Relaxed crystal structures

Mg3TaPt12 (P4/mmm), relaxed in r2SCAN:
{"group": "P4/mmm", "cell": {"a": 3.942, "c": 15.719}, "sites": [["Mg", "1a", 0, 0, 0], ["Mg", "2g", 0, 0, 0.2467], ["Ta", "1b", 0, 0, 0.5], ["Pt", "1c", 0.5, 0.5, 0], ["Pt", "1d", 0.5, 0.5, 0.5], ["Pt", "2h", 0.5, 0.5, 0.2501], ["Pt", "4i", 0, 0.5, 0.1244], ["Pt", "4i", 0, 0.5, 0.3769]]}

Ta3Pt2B4 (Immm), relaxed in r2SCAN:
{"group": "Immm", "cell": {"a": 3.142, "b": 3.416, "c": 19.173}, "sites": [["Ta", "2a", 0, 0, 0], ["Ta", "4j", 0.5, 0, 0.1339], ["Pt", "4j", 0.5, 0, 0.2894], ["B", "4j", 0.5, 0, 0.4072], ["B", "4i", 0, 0, 0.4527]]}

Ta7PtB8 (Pmmn), relaxed in r2SCAN:
{"group": "Pmmn", "origin": 1, "cell": {"a": 3.15, "b": 3.304, "c": 34.077}, "sites": [["Pt", "2a", 0, 0, 0.0235], ["Ta", "2a", 0, 0, 0.9331], ["Ta", "2b", 0, 0.5, 0.1412], ["Ta", "2b", 0, 0.5, 0.805], ["Ta", "2a", 0, 0, 0.2704], ["Ta", "2b", 0, 0.5, 0.6537], ["Ta", "2b", 0, 0.5, 0.3995], ["Ta", "2a", 0, 0, 0.5266], ["B", "2a", 0, 0, 0.0912], ["B", "2b", 0, 0.5, 0.8808], ["B", "2b", 0, 0.5, 0.2159], ["B", "2a", 0, 0, 0.7557], ["B", "2a", 0, 0, 0.7031], ["B", "2b", 0, 0.5, 0.3253], ["B", "2b", 0, 0.5, 0.5788], ["B", "2a", 0, 0, 0.452]]}

Ta7PtB8 (Pmmm), relaxed in r2SCAN:
{"group": "Pmmm", "cell": {"a": 3.152, "b": 3.307, "c": 68.066}, "sites": [["Ta", "1a", 0, 0, 0], ["Pt", "2t", 0.5, 0.5, 0.0207], ["Pt", "2q", 0, 0, 0.0443], ["Ta", "2t", 0.5, 0.5, 0.066], ["B", "2q", 0, 0, 0.0783], ["B", "2s", 0.5, 0, 0.0922], ["Ta", "2r", 0, 0.5, 0.1032], ["Ta", "2s", 0.5, 0, 0.1302], ["B", "2r", 0, 0.5, 0.1406], ["B", "2t", 0.5, 0.5, 0.1548], ["Ta", "2q", 0, 0, 0.1679], ["B", "2t", 0.5, 0.5, 0.1812], ["B", "2r", 0, 0.5, 0.1954], ["Ta", "2s", 0.5, 0, 0.2059], ["Ta", "2r", 0, 0.5, 0.2325], ["B", "2s", 0.5, 0, 0.2432], ["B", "2q", 0, 0, 0.2588], ["Ta", "2t", 0.5, 0.5, 0.2694], ["Ta", "2q", 0, 0, 0.296], ["B", "2t", 0.5, 0.5, 0.3066], ["B", "2r", 0, 0.5, 0.3208], ["Ta", "2s", 0.5, 0, 0.334], ["B", "2r", 0, 0.5, 0.3472], ["B", "2t", 0.5, 0.5, 0.3614], ["Ta", "2q", 0, 0, 0.3719], ["Ta", "2t", 0.5, 0.5, 0.3985], ["B", "2q", 0, 0, 0.4092], ["B", "2s", 0.5, 0, 0.4248], ["Ta", "2r", 0, 0.5, 0.4354], ["Ta", "2s", 0.5, 0, 0.4621], ["B", "2r", 0, 0.5, 0.4726], ["B", "2t", 0.5, 0.5, 0.4868], ["Ta", "1c", 0, 0, 0.5]]}
